Relaxed crystal structures

BaPdSn2 (Cmcm), relaxed in r2SCAN:
{"group": "Cmcm", "cell": {"a": 4.429, "b": 12.951, "c": 7.76}, "sites": [["Ba", "4c", 0, 0.4459, 0.25], ["Pd", "4c", 0, 0.7189, 0.25], ["Sn", "8f", 0, 0.1661, 0.0544]]}

PdSn3 (Cmce), relaxed in PBE:
{"group": "Cmce", "cell": {"a": 17.52, "b": 6.561, "c": 6.587}, "sites": [["Pd", "8d", 0.0848, 0, 0], ["Sn", "8f", 0, 0.1602, 0.3386], ["Sn", "16g", 0.168, 0.3296, 0.1696]]}
